Relaxed structures from a DFT study of the etch step (*O)2SiF2 + H2O(g) → (*O)SiF2(OH) + *OH (H2O breaking the Si-O back bond) on α-quartz SiO2(0001) with 9.7 F per nm²

They can include metastable forms, forms that only their symmetry keeps from distorting, and reference structures, such as a clean host or a free molecule. Many lattices were held, and may come from another functional. Learned potentials proposed many of the starting structures, and made any amorphous part.

A slab (14 F, 16 H, 71 O and 35 Si atoms), relaxed in r2SCAN+rVV10 with the first 56 atoms held:
136
Lattice="12.8783 0 0 -6.4392 11.153 0 0 0 25" pbc="T T F"
O 4.898 0.035 6
H 0.004 0.703 6.009
O 0.299 1.628 6
H 8.283 2.296 6.009
O 8.578 3.221 6
H 3.683 3.89 6.009
O 3.978 4.815 6
H -0.916 5.483 6.009
O -0.621 6.408 6
H 7.363 7.076 6.009
O 7.658 8.001 6
H 2.764 8.669 6.009
O 3.058 9.595 6
H -1.836 10.263 6.009
H 6.634 0.006 6.192
H 2.035 1.599 6.192
H 10.314 3.192 6.192
H 5.714 4.786 6.192
H 1.115 6.379 6.192
H -3.484 7.972 6.192
H 4.794 9.565 6.192
O 7.541 0.274 6.441
O 2.942 1.867 6.441
O -1.658 3.46 6.441
O 6.621 5.053 6.441
O 2.022 6.647 6.441
O -2.578 8.24 6.441
O 5.701 9.833 6.441
Si 4.106 0.968 7.098
Si -0.493 2.562 7.098
Si 7.786 4.155 7.098
Si 3.187 5.748 7.098
Si -1.413 7.341 7.098
Si 6.866 8.935 7.098
Si 2.267 10.528 7.098
O 9.677 0.513 7.697
O 5.077 2.107 7.697
O 0.478 3.7 7.697
O 8.757 5.293 7.697
O 4.157 6.887 7.697
O -0.442 8.48 7.697
O -5.042 10.073 7.697
O -0.869 1.538 8.291
O 7.41 3.131 8.291
O 2.81 4.724 8.291
O -1.789 6.317 8.291
O 6.49 7.911 8.291
O 1.891 9.504 8.291
O -2.709 11.097 8.291
Si 10.744 0.739 8.89
Si 6.144 2.333 8.89
Si 1.545 3.926 8.89
Si -3.054 5.519 8.89
Si 5.225 7.113 8.89
Si 0.625 8.706 8.89
Si -3.974 10.299 8.89
O 6.627 0.914 9.483
O 2.043 2.515 9.496
O 10.327 4.111 9.502
O 5.718 5.698 9.486
O 1.122 7.288 9.474
O -3.486 8.879 9.465
O 4.813 10.487 9.495
O 10.038 1.576 10.082
O 5.453 3.168 10.09
O 0.856 4.758 10.093
O 9.118 6.353 10.083
O 4.535 7.953 10.089
O -0.073 9.534 10.089
O -4.67 11.134 10.088
Si 1.724 1.474 10.693
Si 9.984 3.068 10.688
Si 5.402 4.665 10.688
Si 0.809 6.259 10.679
Si -3.789 7.855 10.68
Si 4.504 9.448 10.697
Si -0.145 11.033 10.682
O 4.829 0.131 11.3
O 0.25 1.744 11.302
O 8.522 3.338 11.307
O 3.937 4.923 11.311
O -0.644 6.5 11.321
O 7.644 8.128 11.333
O 3.031 9.722 11.304
O 1.909 6.479 11.843
O -2.645 8.061 11.793
O 7.395 0.084 11.85
O 2.792 1.665 11.89
O -1.814 3.233 11.888
O 6.49 4.869 11.866
O 5.593 9.642 11.873
Si 4.086 0.916 12.51
Si -0.485 2.559 12.481
Si 7.789 4.157 12.497
Si 3.21 5.776 12.474
Si -1.384 7.354 12.481
Si 6.922 8.968 12.52
Si 2.272 10.549 12.464
O 9.679 0.563 13.045
O 5.073 2.057 13.103
O 0.477 3.695 13.103
O 8.771 5.28 13.113
O 4.187 6.903 13.079
O -0.396 8.478 13.09
O -5.03 10.112 13.147
O -0.827 1.52 13.703
O 7.392 3.139 13.683
O 2.796 4.79 13.689
O -1.782 6.351 13.681
O 6.497 7.948 13.704
O 1.91 9.568 13.691
O -2.741 11.073 13.697
Si 10.755 0.697 14.222
Si 6.2 2.224 14.237
Si -2.974 5.447 14.244
Si 5.302 7.041 14.236
Si 0.719 8.645 14.237
Si 1.56 3.966 14.258
F -3.555 8.571 14.28
Si -3.884 10.148 14.399
H 0.663 0.628 14.568
F 6.803 0.826 14.641
F 10.507 4.034 14.616
F 5.855 5.618 14.627
F 1.325 7.241 14.621
F 4.841 10.44 14.682
F 2.112 2.587 14.808
O 1.24 0.119 15.169
F 10.138 1.391 15.479
F 5.57 2.849 15.527
F 0.874 4.658 15.481
F 4.654 7.647 15.526
F 0.092 9.246 15.535
F 9.292 6.026 15.56
H 1.569 0.675 15.889
F -3.358 10.194 15.933

A slab (14 F, 16 H, 71 O and 35 Si atoms), relaxed in r2SCAN+rVV10 with the first 56 atoms held:
136
Lattice="12.8783 0 0 -6.4392 11.153 0 0 0 25" pbc="T T F"
O 4.898 0.035 6
H 0.004 0.703 6.009
O 0.299 1.628 6
H 8.283 2.296 6.009
O 8.578 3.221 6
H 3.683 3.89 6.009
O 3.978 4.815 6
H -0.916 5.483 6.009
O -0.621 6.408 6
H 7.363 7.076 6.009
O 7.658 8.001 6
H 2.764 8.669 6.009
O 3.058 9.595 6
H -1.836 10.263 6.009
H 6.634 0.006 6.192
H 2.035 1.599 6.192
H 10.314 3.192 6.192
H 5.714 4.786 6.192
H 1.115 6.379 6.192
H -3.484 7.972 6.192
H 4.794 9.565 6.192
O 7.541 0.274 6.441
O 2.942 1.867 6.441
O -1.658 3.46 6.441
O 6.621 5.053 6.441
O 2.022 6.647 6.441
O -2.578 8.24 6.441
O 5.701 9.833 6.441
Si 4.106 0.968 7.098
Si -0.493 2.562 7.098
Si 7.786 4.155 7.098
Si 3.187 5.748 7.098
Si -1.413 7.341 7.098
Si 6.866 8.935 7.098
Si 2.267 10.528 7.098
O 9.677 0.513 7.697
O 5.077 2.107 7.697
O 0.478 3.7 7.697
O 8.757 5.293 7.697
O 4.157 6.887 7.697
O -0.442 8.48 7.697
O -5.042 10.073 7.697
O -0.869 1.538 8.291
O 7.41 3.131 8.291
O 2.81 4.724 8.291
O -1.789 6.317 8.291
O 6.49 7.911 8.291
O 1.891 9.504 8.291
O -2.709 11.097 8.291
Si 10.744 0.739 8.89
Si 6.144 2.333 8.89
Si 1.545 3.926 8.89
Si -3.054 5.519 8.89
Si 5.225 7.113 8.89
Si 0.625 8.706 8.89
Si -3.974 10.299 8.89
O 6.64 0.92 9.49
O 2.038 2.511 9.483
O 10.316 4.105 9.49
O 5.725 5.701 9.49
O 1.12 7.292 9.487
O -3.475 8.888 9.49
O 4.81 10.481 9.483
O 10.044 1.572 10.088
O 5.446 3.168 10.085
O 0.848 4.761 10.088
O 9.13 6.356 10.088
O 4.525 7.948 10.085
O -0.073 9.539 10.088
O -4.676 11.134 10.084
Si 1.707 1.477 10.681
Si 9.991 3.069 10.688
Si 5.396 4.664 10.685
Si 0.797 6.258 10.687
Si -3.804 7.853 10.689
Si 4.484 9.446 10.682
Si -0.133 11.036 10.686
O 4.838 0.145 11.295
O 0.238 1.741 11.29
O 8.524 3.328 11.308
O 3.927 4.93 11.294
O -0.665 6.524 11.312
O 7.606 8.113 11.3
O 3.013 9.721 11.284
O 7.394 0.074 11.869
O 2.795 1.682 11.858
O -1.798 3.267 11.867
O 6.48 4.85 11.87
O 1.889 6.458 11.863
O -2.712 8.045 11.867
O 5.567 9.639 11.865
Si 4.091 0.957 12.482
Si -0.489 2.558 12.482
Si 7.785 4.142 12.495
Si 3.198 5.751 12.482
Si -1.412 7.336 12.495
Si 6.886 8.946 12.49
Si 2.277 10.531 12.473
O 9.681 0.514 13.09
O 5.076 2.089 13.086
O 0.494 3.689 13.083
O 8.758 5.273 13.11
O 4.175 6.883 13.086
O -0.434 8.465 13.121
O -5.015 10.076 13.078
O -0.868 1.55 13.683
O 7.398 3.126 13.691
O 2.815 4.742 13.682
O -1.795 6.325 13.692
O 6.497 7.932 13.686
O 1.91 9.506 13.667
O -2.733 11.109 13.676
Si 10.807 0.652 14.235
Si 6.192 2.226 14.233
Si 1.607 3.851 14.235
Si 5.296 7.032 14.234
Si 0.727 8.591 14.223
Si -2.993 5.423 14.251
Si -3.935 10.241 14.287
F 6.755 0.809 14.64
F 10.463 4.009 14.638
F 5.86 5.616 14.632
F 1.298 7.177 14.61
F 4.924 10.387 14.63
F 2.179 2.448 14.662
F -3.44 8.794 14.663
F 10.178 1.277 15.524
F 5.563 2.836 15.532
F 0.963 4.496 15.507
F 9.267 6.04 15.546
F 4.656 7.65 15.521
F -4.72 10.913 15.462
F 0.15 9.204 15.552
H -1.321 10.309 16.305
O -2.249 10.547 16.407
H 4.184 0.227 16.888

A slab (14 F, 16 H, 71 O and 35 Si atoms), relaxed in r2SCAN+rVV10 with the first 56 atoms held:
136
Lattice="12.8783 0 0 -6.4392 11.153 0 0 0 25" pbc="T T F"
O 4.898 0.035 6
H 0.004 0.703 6.009
O 0.299 1.628 6
H 8.283 2.296 6.009
O 8.578 3.221 6
H 3.683 3.89 6.009
O 3.978 4.815 6
H -0.916 5.483 6.009
O -0.621 6.408 6
H 7.363 7.076 6.009
O 7.658 8.001 6
H 2.764 8.669 6.009
O 3.058 9.595 6
H -1.836 10.263 6.009
H 6.634 0.006 6.192
H 2.035 1.599 6.192
H 10.314 3.192 6.192
H 5.714 4.786 6.192
H 1.115 6.379 6.192
H -3.484 7.972 6.192
H 4.794 9.565 6.192
O 7.541 0.274 6.441
O 2.942 1.867 6.441
O -1.658 3.46 6.441
O 6.621 5.053 6.441
O 2.022 6.647 6.441
O -2.578 8.24 6.441
O 5.701 9.833 6.441
Si 4.106 0.968 7.098
Si -0.493 2.562 7.098
Si 7.786 4.155 7.098
Si 3.187 5.748 7.098
Si -1.413 7.341 7.098
Si 6.866 8.935 7.098
Si 2.267 10.528 7.098
O 9.677 0.513 7.697
O 5.077 2.107 7.697
O 0.478 3.7 7.697
O 8.757 5.293 7.697
O 4.157 6.887 7.697
O -0.442 8.48 7.697
O -5.042 10.073 7.697
O -0.869 1.538 8.291
O 7.41 3.131 8.291
O 2.81 4.724 8.291
O -1.789 6.317 8.291
O 6.49 7.911 8.291
O 1.891 9.504 8.291
O -2.709 11.097 8.291
Si 10.744 0.739 8.89
Si 6.144 2.333 8.89
Si 1.545 3.926 8.89
Si -3.054 5.519 8.89
Si 5.225 7.113 8.89
Si 0.625 8.706 8.89
Si -3.974 10.299 8.89
O 6.647 0.921 9.487
O 2.038 2.511 9.481
O 10.316 4.105 9.49
O 5.726 5.702 9.491
O 1.118 7.293 9.49
O -3.476 8.889 9.492
O 4.81 10.482 9.486
O 10.043 1.572 10.087
O 5.444 3.167 10.085
O 0.847 4.761 10.088
O 9.13 6.356 10.088
O 4.524 7.948 10.084
O -0.075 9.541 10.086
O -4.676 11.134 10.084
Si 1.708 1.478 10.681
Si 9.987 3.068 10.687
Si 5.393 4.663 10.685
Si 0.794 6.256 10.688
Si -3.807 7.852 10.689
Si 4.481 9.445 10.683
Si -0.131 11.04 10.682
O 4.841 0.161 11.286
O 0.238 1.744 11.29
O 8.519 3.328 11.301
O 3.923 4.931 11.289
O -0.67 6.522 11.311
O 7.603 8.111 11.3
O 3.009 9.719 11.283
O 7.393 0.072 11.869
O 2.795 1.687 11.857
O -1.805 3.264 11.868
O 6.474 4.846 11.873
O 1.883 6.455 11.867
O -2.717 8.043 11.872
O 5.562 9.633 11.868
Si 4.093 0.961 12.48
Si -0.493 2.557 12.482
Si 7.778 4.131 12.495
Si 3.193 5.743 12.482
Si -1.416 7.331 12.496
Si 6.878 8.937 12.492
Si 2.274 10.528 12.472
O 9.679 0.508 13.092
O 5.068 2.087 13.106
O 0.483 3.692 13.088
O 8.752 5.263 13.111
O 4.168 6.875 13.091
O -0.439 8.457 13.125
O -5.026 10.064 13.091
O -2.735 11.087 13.648
O -0.87 1.544 13.68
O 7.398 3.11 13.685
O 2.813 4.728 13.677
O -1.802 6.319 13.691
O 6.492 7.918 13.685
O 1.908 9.499 13.665
Si 10.807 0.647 14.235
Si 1.609 3.834 14.232
Si -2.999 5.414 14.248
Si 5.291 7.02 14.237
Si 0.728 8.582 14.221
Si 6.188 2.223 14.253
Si -3.933 10.239 14.282
F 6.757 0.806 14.649
F 2.171 2.422 14.636
F 10.46 4.004 14.642
F 5.856 5.606 14.638
F 1.297 7.168 14.611
F 4.925 10.382 14.63
F -3.427 8.803 14.691
F 10.181 1.271 15.526
F 5.588 2.867 15.543
F 0.981 4.471 15.517
F 9.262 6.035 15.545
F 4.658 7.644 15.525
F -4.702 10.896 15.477
F 0.154 9.19 15.556
H -1.29 10.339 16.24
O -2.124 10.819 16.296
H -2.443 10.665 17.19

A slab (14 F, 16 H, 71 O and 35 Si atoms), relaxed in r2SCAN+rVV10 with the first 56 atoms held:
136
Lattice="12.8783 0 0 -6.4392 11.153 0 0 0 25" pbc="T T F"
O 4.898 0.035 6
H 0.004 0.703 6.009
O 0.299 1.628 6
H 8.283 2.296 6.009
O 8.578 3.221 6
H 3.683 3.89 6.009
O 3.978 4.815 6
H -0.916 5.483 6.009
O -0.621 6.408 6
H 7.363 7.076 6.009
O 7.658 8.001 6
H 2.764 8.669 6.009
O 3.058 9.595 6
H -1.836 10.263 6.009
H 6.634 0.006 6.192
H 2.035 1.599 6.192
H 10.314 3.192 6.192
H 5.714 4.786 6.192
H 1.115 6.379 6.192
H -3.484 7.972 6.192
H 4.794 9.565 6.192
O 7.541 0.274 6.441
O 2.942 1.867 6.441
O -1.658 3.46 6.441
O 6.621 5.053 6.441
O 2.022 6.647 6.441
O -2.578 8.24 6.441
O 5.701 9.833 6.441
Si 4.106 0.968 7.098
Si -0.493 2.562 7.098
Si 7.786 4.155 7.098
Si 3.187 5.748 7.098
Si -1.413 7.341 7.098
Si 6.866 8.935 7.098
Si 2.267 10.528 7.098
O 9.677 0.513 7.697
O 5.077 2.107 7.697
O 0.478 3.7 7.697
O 8.757 5.293 7.697
O 4.157 6.887 7.697
O -0.442 8.48 7.697
O -5.042 10.073 7.697
O -0.869 1.538 8.291
O 7.41 3.131 8.291
O 2.81 4.724 8.291
O -1.789 6.317 8.291
O 6.49 7.911 8.291
O 1.891 9.504 8.291
O -2.709 11.097 8.291
Si 10.744 0.739 8.89
Si 6.144 2.333 8.89
Si 1.545 3.926 8.89
Si -3.054 5.519 8.89
Si 5.225 7.113 8.89
Si 0.625 8.706 8.89
Si -3.974 10.299 8.89
O 6.647 0.921 9.487
O 2.051 2.514 9.484
O 10.319 4.104 9.478
O 5.719 5.7 9.491
O 1.124 7.293 9.488
O -3.483 8.884 9.487
O 4.804 10.481 9.491
O 10.044 1.574 10.085
O 5.446 3.166 10.087
O 0.845 4.759 10.086
O 9.123 6.353 10.087
O 4.528 7.948 10.087
O -0.076 9.541 10.084
O -4.672 11.134 10.087
Si 1.712 1.48 10.68
Si 9.989 3.072 10.678
Si 5.393 4.662 10.688
Si 0.793 6.256 10.683
Si -3.812 7.85 10.685
Si 4.47 9.445 10.687
Si -0.12 11.038 10.685
O 4.847 0.158 11.287
O 0.242 1.756 11.277
O 8.52 3.338 11.286
O 3.923 4.919 11.301
O -0.677 6.525 11.29
O 7.603 8.118 11.307
O 2.999 9.704 11.29
O 7.401 0.071 11.87
O 2.794 1.669 11.868
O -1.801 3.284 11.854
O 6.481 4.857 11.868
O 1.878 6.443 11.867
O -2.723 8.048 11.863
O 5.553 9.636 11.874
Si 4.11 0.967 12.476
Si -0.504 2.553 12.473
Si 7.791 4.146 12.483
Si 3.185 5.735 12.488
Si -1.411 7.344 12.477
Si 6.861 8.931 12.494
Si 2.277 10.521 12.49
O 9.692 0.489 13.095
O 5.079 2.101 13.093
O 0.477 3.676 13.099
O 8.773 5.27 13.096
O 4.164 6.864 13.095
O -0.437 8.479 13.08
O -5.043 10.063 13.113
O 11.983 1.526 13.638
O 7.415 3.126 13.674
O 2.799 4.723 13.686
O -1.787 6.335 13.678
O 6.48 7.921 13.694
O 1.895 9.496 13.678
O -2.701 11.097 13.669
Si 6.209 2.237 14.234
Si 1.601 3.817 14.237
Si -2.979 5.426 14.236
Si 5.285 7.009 14.242
Si 0.685 8.612 14.23
Si -3.896 10.198 14.232
Si 10.779 0.694 14.284
F 6.759 0.818 14.633
F 2.185 2.406 14.638
F 10.494 4.025 14.637
F 5.866 5.596 14.626
F 1.233 7.189 14.627
F -3.335 8.783 14.63
F 4.861 10.438 14.75
F 10.019 1.402 15.455
F 5.59 2.875 15.522
F 0.986 4.426 15.543
F 9.271 6.043 15.529
F 4.65 7.615 15.536
F 0.056 9.239 15.517
F -4.485 10.83 15.543
H 0.65 1.194 16.398
O -0.296 1.369 16.392
H -0.419 2.185 16.886

A slab (14 F, 16 H, 71 O and 35 Si atoms), relaxed in r2SCAN+rVV10 with the first 56 atoms held:
136
Lattice="12.8783 0 0 -6.4392 11.153 0 0 0 25" pbc="T T F"
O 4.898 0.035 6
H 0.004 0.703 6.009
O 0.299 1.628 6
H 8.283 2.296 6.009
O 8.578 3.221 6
H 3.683 3.89 6.009
O 3.978 4.815 6
H -0.916 5.483 6.009
O -0.621 6.408 6
H 7.363 7.076 6.009
O 7.658 8.001 6
H 2.764 8.669 6.009
O 3.058 9.595 6
H -1.836 10.263 6.009
H 6.634 0.006 6.192
H 2.035 1.599 6.192
H 10.314 3.192 6.192
H 5.714 4.786 6.192
H 1.115 6.379 6.192
H -3.484 7.972 6.192
H 4.794 9.565 6.192
O 7.541 0.274 6.441
O 2.942 1.867 6.441
O -1.658 3.46 6.441
O 6.621 5.053 6.441
O 2.022 6.647 6.441
O -2.578 8.24 6.441
O 5.701 9.833 6.441
Si 4.106 0.968 7.098
Si -0.493 2.562 7.098
Si 7.786 4.155 7.098
Si 3.187 5.748 7.098
Si -1.413 7.341 7.098
Si 6.866 8.935 7.098
Si 2.267 10.528 7.098
O 9.677 0.513 7.697
O 5.077 2.107 7.697
O 0.478 3.7 7.697
O 8.757 5.293 7.697
O 4.157 6.887 7.697
O -0.442 8.48 7.697
O -5.042 10.073 7.697
O -0.869 1.538 8.291
O 7.41 3.131 8.291
O 2.81 4.724 8.291
O -1.789 6.317 8.291
O 6.49 7.911 8.291
O 1.891 9.504 8.291
O -2.709 11.097 8.291
Si 10.744 0.739 8.89
Si 6.144 2.333 8.89
Si 1.545 3.926 8.89
Si -3.054 5.519 8.89
Si 5.225 7.113 8.89
Si 0.625 8.706 8.89
Si -3.974 10.299 8.89
O 6.643 0.921 9.49
O 2.047 2.524 9.515
O 10.324 4.11 9.493
O 5.731 5.705 9.491
O 1.127 7.298 9.492
O -3.463 8.894 9.492
O 4.796 10.474 9.478
O 10.052 1.575 10.091
O 5.449 3.171 10.084
O 0.847 4.767 10.085
O 9.121 6.367 10.082
O 4.483 7.934 10.064
O -0.078 9.541 10.085
O -4.682 11.142 10.073
Si 1.716 1.47 10.703
Si 9.999 3.073 10.688
Si 5.4 4.666 10.684
Si 0.804 6.26 10.689
Si -3.805 7.865 10.694
Si 4.425 9.43 10.657
Si -0.145 11.038 10.681
O 2.943 9.722 11.227
O 4.823 0.153 11.279
O 0.242 1.749 11.301
O 8.53 3.335 11.299
O 3.933 4.931 11.297
O -0.661 6.523 11.308
O 7.609 8.173 11.297
O 7.362 0.079 11.884
O 2.787 1.642 11.904
O -1.796 3.273 11.874
O 6.489 4.865 11.863
O 1.893 6.454 11.871
O -2.715 8.033 11.876
O 5.463 9.585 11.872
Si 2.258 10.529 12.446
Si 4.124 0.964 12.494
Si -0.485 2.566 12.488
Si 7.801 4.165 12.481
Si 3.207 5.75 12.487
Si -1.405 7.337 12.49
Si 6.844 8.989 12.468
O 9.689 0.501 13.044
O 5.105 2.143 13.03
O -5.114 10.211 12.966
O 0.497 3.689 13.106
O 8.782 5.297 13.079
O 4.188 6.881 13.089
O -0.415 8.466 13.1
O -0.876 1.555 13.689
O 7.425 3.161 13.69
O 2.826 4.738 13.686
O -1.769 6.326 13.694
O 6.504 7.981 13.689
O 1.926 9.507 13.655
O -2.558 11.118 13.721
H -5.324 10.605 13.823
Si 10.782 0.663 14.214
Si 6.189 2.29 14.21
Si 1.627 3.839 14.244
Si -2.99 5.447 14.239
Si 5.315 7.059 14.229
Si 0.735 8.6 14.21
F 6.736 0.871 14.65
F 5.907 5.654 14.63
F 1.295 7.195 14.638
F 4.926 10.415 14.64
F 2.197 2.427 14.65
F 10.439 4.033 14.661
F -2.86 8.895 14.94
Si -2.922 10.461 15.135
F 10.114 1.287 15.484
F 5.533 2.928 15.478
F 1.003 4.466 15.534
F 9.249 6.099 15.51
F 4.663 7.67 15.515
F 0.136 9.254 15.513
F -4.415 10.818 15.517
O -2.018 10.973 16.349
H -1.089 10.725 16.363

A slab (14 F, 16 H, 71 O and 35 Si atoms), relaxed in r2SCAN+rVV10 with the first 56 atoms held:
136
Lattice="12.8783 0 0 -6.4392 11.153 0 0 0 25" pbc="T T F"
O 4.898 0.035 6
H 0.004 0.703 6.009
O 0.299 1.628 6
H 8.283 2.296 6.009
O 8.578 3.221 6
H 3.683 3.89 6.009
O 3.978 4.815 6
H -0.916 5.483 6.009
O -0.621 6.408 6
H 7.363 7.076 6.009
O 7.658 8.001 6
H 2.764 8.669 6.009
O 3.058 9.595 6
H -1.836 10.263 6.009
H 6.634 0.006 6.192
H 2.035 1.599 6.192
H 10.314 3.192 6.192
H 5.714 4.786 6.192
H 1.115 6.379 6.192
H -3.484 7.972 6.192
H 4.794 9.565 6.192
O 7.541 0.274 6.441
O 2.942 1.867 6.441
O -1.658 3.46 6.441
O 6.621 5.053 6.441
O 2.022 6.647 6.441
O -2.578 8.24 6.441
O 5.701 9.833 6.441
Si 4.106 0.968 7.098
Si -0.493 2.562 7.098
Si 7.786 4.155 7.098
Si 3.187 5.748 7.098
Si -1.413 7.341 7.098
Si 6.866 8.935 7.098
Si 2.267 10.528 7.098
O 9.677 0.513 7.697
O 5.077 2.107 7.697
O 0.478 3.7 7.697
O 8.757 5.293 7.697
O 4.157 6.887 7.697
O -0.442 8.48 7.697
O -5.042 10.073 7.697
O -0.869 1.538 8.291
O 7.41 3.131 8.291
O 2.81 4.724 8.291
O -1.789 6.317 8.291
O 6.49 7.911 8.291
O 1.891 9.504 8.291
O -2.709 11.097 8.291
Si 10.744 0.739 8.89
Si 6.144 2.333 8.89
Si 1.545 3.926 8.89
Si -3.054 5.519 8.89
Si 5.225 7.113 8.89
Si 0.625 8.706 8.89
Si -3.974 10.299 8.89
O 6.635 0.919 9.492
O 2.05 2.525 9.516
O 10.325 4.111 9.495
O 5.731 5.706 9.493
O 1.134 7.297 9.484
O -3.464 8.894 9.492
O 4.792 10.474 9.482
O 10.053 1.578 10.091
O 5.451 3.172 10.085
O 0.848 4.766 10.085
O 9.119 6.367 10.082
O 4.483 7.934 10.064
O -0.077 9.538 10.086
O -4.682 11.143 10.072
Si 1.72 1.47 10.703
Si 10 3.074 10.691
Si 5.401 4.666 10.686
Si 0.808 6.263 10.682
Si -3.803 7.865 10.693
Si 4.421 9.429 10.659
Si -0.145 11.034 10.684
O 2.94 9.715 11.235
O 4.823 0.137 11.291
O 0.246 1.752 11.302
O 8.533 3.34 11.307
O 3.935 4.927 11.301
O -0.659 6.531 11.291
O 7.613 8.173 11.302
O 7.368 0.084 11.879
O 2.79 1.637 11.907
O -1.796 3.275 11.879
O 6.49 4.869 11.865
O 1.897 6.456 11.864
O -2.712 8.03 11.874
O 5.461 9.583 11.872
Si 4.128 0.961 12.5
Si -0.481 2.569 12.488
Si 7.798 4.165 12.486
Si 3.209 5.755 12.485
Si -1.392 7.347 12.479
Si 6.845 8.996 12.466
Si 2.256 10.529 12.453
O 9.696 0.503 13.038
O 5.113 2.14 13.025
O -5.117 10.227 12.953
O 0.497 3.694 13.105
O 8.776 5.301 13.092
O 4.198 6.883 13.081
O -0.399 8.469 13.081
O -0.871 1.558 13.69
O 7.423 3.169 13.698
O 2.825 4.752 13.691
O -1.745 6.309 13.67
O 6.508 7.995 13.697
O 1.922 9.52 13.668
O -2.558 11.133 13.743
H -5.366 10.658 13.781
Si 10.782 0.668 14.213
Si 6.197 2.274 14.21
Si 1.623 3.854 14.246
Si -2.975 5.457 14.225
Si 5.315 7.071 14.227
Si 0.724 8.615 14.223
F 6.754 0.861 14.628
F 5.915 5.673 14.641
F 1.293 7.205 14.631
F 4.93 10.424 14.647
F 2.196 2.445 14.659
F 10.421 4.053 14.706
O -2.871 8.866 14.955
Si -2.995 10.458 15.119
F 10.115 1.302 15.477
F 5.531 2.904 15.478
F 0.99 4.482 15.532
F 9.29 6.172 15.49
F 4.654 7.681 15.508
F 0.109 9.25 15.515
F -4.485 10.867 15.493
H -3.154 8.266 15.652
F -2.118 11.029 16.29

A slab (14 F, 16 H, 71 O and 35 Si atoms), relaxed in r2SCAN+rVV10 with the first 56 atoms held:
136
Lattice="12.8783 0 0 -6.4392 11.153 0 0 0 25" pbc="T T F"
O 4.898 0.035 6
H 0.004 0.703 6.009
O 0.299 1.628 6
H 8.283 2.296 6.009
O 8.578 3.222 6
H 3.683 3.89 6.009
O 3.978 4.815 6
H -0.916 5.483 6.009
O -0.621 6.408 6
H 7.363 7.076 6.009
O 7.658 8.001 6
H 2.764 8.669 6.009
O 3.058 9.595 6
H -1.836 10.263 6.009
H 6.634 0.006 6.192
H 2.035 1.599 6.192
H 10.314 3.192 6.192
H 5.714 4.786 6.192
H 1.115 6.379 6.192
H -3.484 7.972 6.192
H 4.794 9.565 6.192
O 7.541 0.274 6.441
O 2.942 1.867 6.441
O -1.658 3.46 6.441
O 6.621 5.054 6.441
O 2.022 6.647 6.441
O -2.578 8.24 6.441
O 5.701 9.833 6.441
Si 4.106 0.968 7.098
Si -0.493 2.562 7.098
Si 7.786 4.155 7.098
Si 3.186 5.748 7.098
Si -1.413 7.342 7.098
Si 6.866 8.935 7.098
Si 2.267 10.528 7.098
O 9.677 0.514 7.697
O 5.077 2.107 7.697
O 0.478 3.7 7.697
O 8.757 5.293 7.697
O 4.157 6.887 7.697
O -0.442 8.48 7.697
O -5.042 10.073 7.697
O -0.869 1.538 8.291
O 7.41 3.131 8.291
O 2.81 4.724 8.291
O -1.789 6.317 8.291
O 6.49 7.911 8.291
O 1.891 9.504 8.291
O -2.709 11.097 8.291
Si 10.744 0.739 8.89
Si 6.144 2.333 8.89
Si 1.545 3.926 8.89
Si -3.054 5.519 8.89
Si 5.224 7.113 8.89
Si 0.625 8.706 8.89
Si -3.974 10.299 8.89
O 6.642 0.919 9.483
O 2.05 2.528 9.525
O 10.326 4.11 9.494
O 5.724 5.703 9.49
O 1.127 7.298 9.493
O -3.467 8.891 9.488
O 4.793 10.474 9.481
O 10.051 1.576 10.09
O 5.45 3.171 10.087
O 0.843 4.767 10.083
O 9.121 6.364 10.082
O 4.485 7.935 10.066
O -0.078 9.54 10.085
O -4.673 11.145 10.077
Si 1.725 1.471 10.713
Si 9.998 3.072 10.689
Si 5.403 4.666 10.687
Si 0.801 6.26 10.688
Si -3.812 7.863 10.689
Si 4.429 9.43 10.662
Si -0.139 11.038 10.677
O 2.948 9.715 11.241
O 4.829 0.152 11.278
O 0.251 1.747 11.313
O 8.532 3.336 11.304
O 3.939 4.925 11.312
O -0.664 6.525 11.308
O 7.597 8.158 11.282
O 7.374 0.09 11.871
O 2.795 1.643 11.92
O -1.795 3.268 11.875
O 6.498 4.876 11.858
O 1.893 6.448 11.869
O -2.722 8.038 11.872
O 5.474 9.59 11.87
Si 4.15 0.981 12.489
Si -0.486 2.564 12.493
Si 7.811 4.182 12.479
Si 3.208 5.756 12.489
Si -1.403 7.357 12.482
Si 6.853 8.986 12.462
Si 2.26 10.535 12.451
O 9.7 0.509 13.037
O 5.135 2.166 13.003
O -5.092 10.194 12.957
O 0.491 3.696 13.107
O 8.8 5.317 13.061
O 4.186 6.887 13.093
O -0.414 8.493 13.072
O 3.937 0.006 13.746
O -0.872 1.566 13.706
O 7.435 3.2 13.705
O 2.82 4.748 13.697
O -1.766 6.362 13.703
O 6.509 7.976 13.683
O 1.914 9.532 13.668
H -5.194 10.499 13.879
Si 10.782 0.665 14.216
Si 6.211 2.296 14.198
Si -2.989 5.478 14.235
Si 5.317 7.064 14.229
Si 0.707 8.636 14.217
Si 1.59 3.901 14.258
F 6.772 0.883 14.612
F 5.899 5.656 14.632
F 1.272 7.225 14.628
F 4.924 10.418 14.645
F 10.445 4.069 14.671
F 2.136 2.495 14.757
F -2.86 8.999 15.092
Si -2.972 10.563 15.152
F 10.117 1.293 15.485
F 5.519 2.903 15.465
F 0.944 4.564 15.519
F 9.23 6.133 15.493
F 4.671 7.679 15.515
F 0.079 9.278 15.499
O -4.527 10.894 15.491
H 1.712 0.648 15.747
F -2.046 11.126 16.286
